Relaxed structures from a DFT study of cyclo[CH2CH2CH2CH2CH2CH2CHCH] adsorbed on Cu(111)

They can include metastable forms and reference structures, such as a clean host or a free molecule. Learned potentials proposed many of the starting structures, and made any amorphous part.

A slab (C8Cu64H14), relaxed in rev-vdW-DF2 with the first 32 atoms held:
86
Lattice="10.2041 0 0 -5.102 8.837 0 0 0 25" pbc="T T F"
Cu 1.276 0.736 6
Cu 3.826 0.736 6
Cu 6.378 0.736 6
Cu 8.929 0.736 6
Cu 0 2.946 6
Cu 2.551 2.946 6
Cu 5.102 2.946 6
Cu 7.653 2.946 6
Cu -1.276 5.155 6
Cu 1.275 5.155 6
Cu 3.826 5.155 6
Cu 6.378 5.155 6
Cu -2.551 7.364 6
Cu 0 7.364 6
Cu 2.551 7.364 6
Cu 5.102 7.364 6
Cu 0 0 8.083
Cu 2.551 0 8.083
Cu 5.102 0 8.083
Cu 7.653 0 8.083
Cu -1.276 2.209 8.083
Cu 1.275 2.209 8.083
Cu 3.826 2.209 8.083
Cu 6.378 2.209 8.083
Cu -2.551 4.418 8.083
Cu 0 4.418 8.083
Cu 2.551 4.418 8.083
Cu 5.102 4.418 8.083
Cu -3.827 6.628 8.083
Cu -1.276 6.628 8.083
Cu 1.276 6.628 8.083
Cu 3.826 6.628 8.083
Cu -0.033 1.496 10.138
Cu 2.515 1.496 10.139
Cu -1.307 3.699 10.14
Cu 1.24 3.702 10.143
Cu 3.789 3.701 10.139
Cu 6.343 3.701 10.142
Cu -2.585 5.912 10.148
Cu -0.034 5.908 10.14
Cu 2.514 5.911 10.14
Cu 5.067 5.911 10.147
Cu -3.862 8.122 10.147
Cu -1.312 8.12 10.141
Cu 3.793 8.119 10.139
Cu 5.088 1.48 10.188
Cu 7.599 1.481 10.179
Cu 1.24 8.144 10.183
Cu 1.233 0.762 12.214
Cu 3.755 0.757 12.184
Cu 8.917 0.755 12.175
Cu -0.041 2.971 12.21
Cu 2.503 2.971 12.204
Cu 5.05 2.991 12.178
Cu 7.619 2.985 12.179
Cu -1.321 5.176 12.21
Cu 1.233 5.176 12.205
Cu 3.78 5.183 12.209
Cu 6.334 5.186 12.208
Cu -2.602 7.386 12.209
Cu -0.059 7.371 12.174
Cu 2.521 7.376 12.184
Cu 5.063 7.385 12.213
Cu 6.329 0.757 12.436
H 7.454 1.945 14.568
H 5.285 3.238 14.621
H 2.324 8.386 14.628
C 6.469 0.077 14.735
C 6.483 1.446 14.691
H 0.27 7.083 14.758
H -0.754 8.516 14.879
H 4.393 1.782 15.071
C 5.357 2.297 15.197
C 0.205 8.086 15.215
C 5.574 2.659 16.681
C 0.169 7.916 16.749
H 6.403 3.384 16.756
H 4.668 3.183 17.031
H -0.54 7.1 16.967
H 1.157 7.568 17.101
H 3.878 0.683 17.189
H 6.878 1.076 17.39
C 4.852 0.315 17.561
C 5.871 1.473 17.607
H 5.924 1.869 18.634
H -0.438 8.808 18.591

A slab (C8Cu64H14), relaxed in rev-vdW-DF2 with the first 32 atoms held:
86
Lattice="10.2041 0 0 -5.102 8.837 0 0 0 25" pbc="T T F"
Cu 1.276 0.736 6
Cu 3.826 0.736 6
Cu 6.378 0.736 6
Cu 8.929 0.736 6
Cu 0 2.946 6
Cu 2.551 2.946 6
Cu 5.102 2.946 6
Cu 7.653 2.946 6
Cu -1.276 5.155 6
Cu 1.275 5.155 6
Cu 3.826 5.155 6
Cu 6.378 5.155 6
Cu -2.551 7.364 6
Cu 0 7.364 6
Cu 2.551 7.364 6
Cu 5.102 7.364 6
Cu 0 0 8.083
Cu 2.551 0 8.083
Cu 5.102 0 8.083
Cu 7.653 0 8.083
Cu -1.276 2.209 8.083
Cu 1.275 2.209 8.083
Cu 3.826 2.209 8.083
Cu 6.378 2.209 8.083
Cu -2.551 4.418 8.083
Cu 0 4.418 8.083
Cu 2.551 4.418 8.083
Cu 5.102 4.418 8.083
Cu -3.827 6.628 8.083
Cu -1.276 6.628 8.083
Cu 1.276 6.628 8.083
Cu 3.826 6.628 8.083
Cu -0.032 1.493 10.143
Cu 2.515 1.492 10.14
Cu 5.066 1.493 10.144
Cu 7.619 1.494 10.149
Cu -1.311 3.702 10.143
Cu 3.794 3.703 10.141
Cu 6.344 3.704 10.146
Cu -2.587 5.916 10.14
Cu 5.068 5.915 10.141
Cu -3.862 8.122 10.145
Cu -1.314 8.12 10.139
Cu 1.241 8.121 10.142
Cu 3.795 8.122 10.142
Cu 1.238 3.722 10.179
Cu -0.02 5.901 10.175
Cu 2.497 5.902 10.18
Cu 1.234 0.761 12.207
Cu 3.784 0.76 12.209
Cu 6.334 0.769 12.206
Cu 8.888 0.764 12.211
Cu -0.056 2.961 12.188
Cu 2.524 2.956 12.178
Cu 5.067 2.968 12.203
Cu 7.607 2.971 12.216
Cu -1.345 5.177 12.184
Cu 3.802 5.18 12.188
Cu 6.334 5.183 12.211
Cu -2.597 7.392 12.207
Cu -0.052 7.408 12.179
Cu 2.519 7.406 12.18
Cu 5.063 7.392 12.207
Cu 1.228 5.185 12.389
H 2.649 2.965 14.546
H -0.132 6.057 14.644
H 0.333 3.796 14.703
H 3.877 5.239 14.806
C 0.918 5.796 14.834
H 2.799 6.867 14.767
H 1.367 7.881 14.824
C 1.187 4.462 14.894
C 1.803 6.951 15.228
C 2.425 3.725 15.325
H 4.551 3.826 15.573
C 3.696 4.521 15.624
H 2.146 3.115 16.208
C 1.963 7.11 16.754
H 2.686 7.926 16.929
C 3.722 5.208 17.004
H 4.532 5.959 17.016
H 1.003 7.447 17.182
H 1.608 5.101 17.464
C 2.417 5.851 17.492
H 4.007 4.445 17.749
H 2.541 6.109 18.558

A slab (C8Cu64H14), relaxed in rev-vdW-DF2 with the first 32 atoms held:
86
Lattice="10.2041 0 0 -5.102 8.837 0 0 0 25" pbc="T T F"
Cu 1.276 0.736 6
Cu 3.826 0.736 6
Cu 6.378 0.736 6
Cu 8.929 0.736 6
Cu 0 2.946 6
Cu 2.551 2.946 6
Cu 5.102 2.946 6
Cu 7.653 2.946 6
Cu -1.276 5.155 6
Cu 1.275 5.155 6
Cu 3.826 5.155 6
Cu 6.378 5.155 6
Cu -2.551 7.364 6
Cu 0 7.364 6
Cu 2.551 7.364 6
Cu 5.102 7.364 6
Cu 0 0 8.083
Cu 2.551 0 8.083
Cu 5.102 0 8.083
Cu 7.653 0 8.083
Cu -1.276 2.209 8.083
Cu 1.275 2.209 8.083
Cu 3.826 2.209 8.083
Cu 6.378 2.209 8.083
Cu -2.551 4.418 8.083
Cu 0 4.418 8.083
Cu 2.551 4.418 8.083
Cu 5.102 4.418 8.083
Cu -3.827 6.628 8.083
Cu -1.276 6.628 8.083
Cu 1.276 6.628 8.083
Cu 3.826 6.628 8.083
Cu -0.034 1.492 10.142
Cu 2.52 1.491 10.141
Cu 5.069 1.493 10.144
Cu 7.615 1.492 10.138
Cu -1.31 3.699 10.146
Cu 1.242 3.701 10.149
Cu 3.794 3.699 10.141
Cu 6.342 3.699 10.139
Cu -2.584 5.909 10.139
Cu -0.034 5.912 10.145
Cu 2.518 5.912 10.142
Cu -1.308 8.122 10.14
Cu 1.244 8.123 10.139
Cu 5.068 5.936 10.186
Cu -3.881 8.111 10.182
Cu 3.814 8.11 10.182
Cu 1.238 0.781 12.181
Cu 3.789 0.761 12.205
Cu 6.334 0.762 12.207
Cu 8.875 0.79 12.178
Cu -0.042 2.974 12.215
Cu 2.509 2.967 12.211
Cu 5.061 2.966 12.207
Cu 7.61 2.97 12.214
Cu -1.31 5.172 12.204
Cu 1.228 5.177 12.208
Cu 3.773 5.162 12.177
Cu 6.352 5.156 12.182
Cu -2.569 7.382 12.174
Cu -0.036 7.389 12.208
Cu 2.493 7.386 12.184
Cu 5.066 7.385 12.44
H 0.661 0.07 14.571
H -2.41 7.409 14.624
H 3.565 7.958 14.637
C 4.42 7.277 14.742
C 5.677 7.818 14.696
H 3.15 5.562 14.766
H 4.867 5.166 14.875
H -3.407 6.02 15.069
C 4.104 5.885 15.22
C -3.305 7.109 15.199
C -3.055 7.445 16.685
C 3.968 5.776 16.753
H -2.711 8.491 16.764
H 3.491 4.805 16.965
H -2.216 6.815 17.03
H 3.267 6.55 17.113
H 5.987 5.109 17.181
H 5.188 8.025 17.407
C 5.272 5.862 17.56
C 5.945 7.25 17.614
H 5.032 5.548 18.589
H -3.91 7.445 18.641

A slab (C8Cu64H14), relaxed in rev-vdW-DF2 with the first 32 atoms held:
86
Lattice="10.2041 0 0 -5.102 8.837 0 0 0 25" pbc="T T F"
Cu 1.276 0.736 6
Cu 3.826 0.736 6
Cu 6.378 0.736 6
Cu 8.929 0.736 6
Cu 0 2.946 6
Cu 2.551 2.946 6
Cu 5.102 2.946 6
Cu 7.653 2.946 6
Cu -1.276 5.155 6
Cu 1.275 5.155 6
Cu 3.826 5.155 6
Cu 6.378 5.155 6
Cu -2.551 7.364 6
Cu 0 7.364 6
Cu 2.551 7.364 6
Cu 5.102 7.364 6
Cu 0 0 8.083
Cu 2.551 0 8.083
Cu 5.102 0 8.083
Cu 7.653 0 8.083
Cu -1.276 2.209 8.083
Cu 1.275 2.209 8.083
Cu 3.826 2.209 8.083
Cu 6.378 2.209 8.083
Cu -2.551 4.418 8.083
Cu 0 4.418 8.083
Cu 2.551 4.418 8.083
Cu 5.102 4.418 8.083
Cu -3.827 6.628 8.083
Cu -1.276 6.628 8.083
Cu 1.276 6.628 8.083
Cu 3.826 6.628 8.083
Cu -0.034 1.491 10.143
Cu 2.515 1.492 10.148
Cu 5.064 1.491 10.142
Cu 1.242 3.703 10.142
Cu 3.792 3.701 10.143
Cu -2.588 5.909 10.146
Cu -0.032 5.908 10.143
Cu 2.515 5.909 10.143
Cu 5.066 5.907 10.144
Cu -3.862 8.119 10.147
Cu -1.31 8.118 10.147
Cu 1.241 8.115 10.142
Cu 3.789 8.116 10.14
Cu 7.618 1.505 10.17
Cu -1.323 3.693 10.17
Cu 6.358 3.69 10.175
Cu 6.318 0.743 12.178
Cu 8.897 0.741 12.184
Cu 1.234 0.757 12.214
Cu 3.774 0.755 12.208
Cu -0.022 2.967 12.188
Cu 2.508 2.968 12.213
Cu 5.045 2.963 12.193
Cu -1.314 5.191 12.188
Cu 1.233 5.178 12.211
Cu 3.776 5.177 12.201
Cu 6.328 5.182 12.194
Cu -2.597 7.391 12.207
Cu -0.046 7.383 12.212
Cu 2.507 7.382 12.205
Cu 5.057 7.386 12.206
Cu 7.62 2.96 12.344
H 5.979 4.721 14.434
H 6.053 0.776 14.604
H 8.374 1.286 14.612
H -0.877 3.292 14.695
C 7.686 2.078 14.947
H 4.875 2.953 14.881
C 8.268 3.305 14.994
H -1.701 5.39 14.977
H 6.404 6.231 15.222
C 6.377 1.49 15.392
C 6.404 5.139 15.371
C -2.348 4.665 15.502
C 5.202 2.382 15.77
H 4.353 1.723 16.014
H 6.621 0.836 16.255
H 4.454 5.108 16.278
C 5.483 4.808 16.546
H -2.035 4.729 16.565
C 5.496 3.333 16.946
H 6.48 3.083 17.381
H 5.77 5.427 17.415
H 4.765 3.177 17.755

A slab (C8Cu64H14), relaxed in rev-vdW-DF2 with the first 32 atoms held:
86
Lattice="10.2041 0 0 -5.102 8.837 0 0 0 25" pbc="T T F"
Cu 1.276 0.736 6
Cu 3.826 0.736 6
Cu 6.378 0.736 6
Cu 8.929 0.736 6
Cu 0 2.946 6
Cu 2.551 2.946 6
Cu 5.102 2.946 6
Cu 7.653 2.946 6
Cu -1.276 5.155 6
Cu 1.275 5.155 6
Cu 3.826 5.155 6
Cu 6.378 5.155 6
Cu -2.551 7.364 6
Cu 0 7.364 6
Cu 2.551 7.364 6
Cu 5.102 7.364 6
Cu 0 0 8.083
Cu 2.551 0 8.083
Cu 5.102 0 8.083
Cu 7.653 0 8.083
Cu -1.276 2.209 8.083
Cu 1.275 2.209 8.083
Cu 3.826 2.209 8.083
Cu 6.378 2.209 8.083
Cu -2.551 4.418 8.083
Cu 0 4.418 8.083
Cu 2.551 4.418 8.083
Cu 5.102 4.418 8.083
Cu -3.827 6.628 8.083
Cu -1.276 6.628 8.083
Cu 1.276 6.628 8.083
Cu 3.826 6.628 8.083
Cu -0.034 1.495 10.14
Cu 2.517 1.496 10.14
Cu -1.306 3.702 10.14
Cu 1.24 3.702 10.144
Cu 3.789 3.702 10.139
Cu 6.344 3.703 10.14
Cu -2.585 5.912 10.148
Cu -0.032 5.907 10.139
Cu 2.514 5.91 10.139
Cu 5.066 5.911 10.145
Cu -3.861 8.123 10.147
Cu -1.311 8.121 10.141
Cu 3.792 8.121 10.14
Cu 5.087 1.481 10.184
Cu 7.595 1.482 10.187
Cu 1.238 8.143 10.179
Cu 1.235 0.763 12.21
Cu 3.763 0.755 12.184
Cu 8.907 0.761 12.181
Cu -0.04 2.972 12.208
Cu 2.505 2.973 12.204
Cu 5.051 2.996 12.174
Cu 7.622 2.994 12.183
Cu -1.318 5.179 12.214
Cu 1.233 5.177 12.207
Cu 3.781 5.184 12.209
Cu 6.335 5.19 12.205
Cu -2.598 7.389 12.214
Cu -0.062 7.366 12.174
Cu 2.518 7.374 12.178
Cu 5.065 7.386 12.205
Cu 6.337 0.768 12.439
H 4.679 0.662 14.606
H 1.428 7.978 14.585
H 8.894 0.02 14.692
C 6.747 0.211 14.708
C 5.688 1.08 14.726
H 4.948 3.083 14.713
H 6.702 2.985 14.871
H 8.308 1.632 15.118
C 8.103 0.557 15.245
C 5.76 2.508 15.194
C 8.206 0.172 16.737
C 5.617 2.662 16.723
H 3.141 7.909 16.821
H 5.426 3.73 16.922
H 9.176 0.545 17.109
H 4.716 2.119 17.061
H 7.728 2.74 17.212
H 6.14 0.164 17.398
C 7.077 0.698 17.632
C 6.82 2.218 17.567
H 6.648 2.59 18.59
H 7.327 0.416 18.667
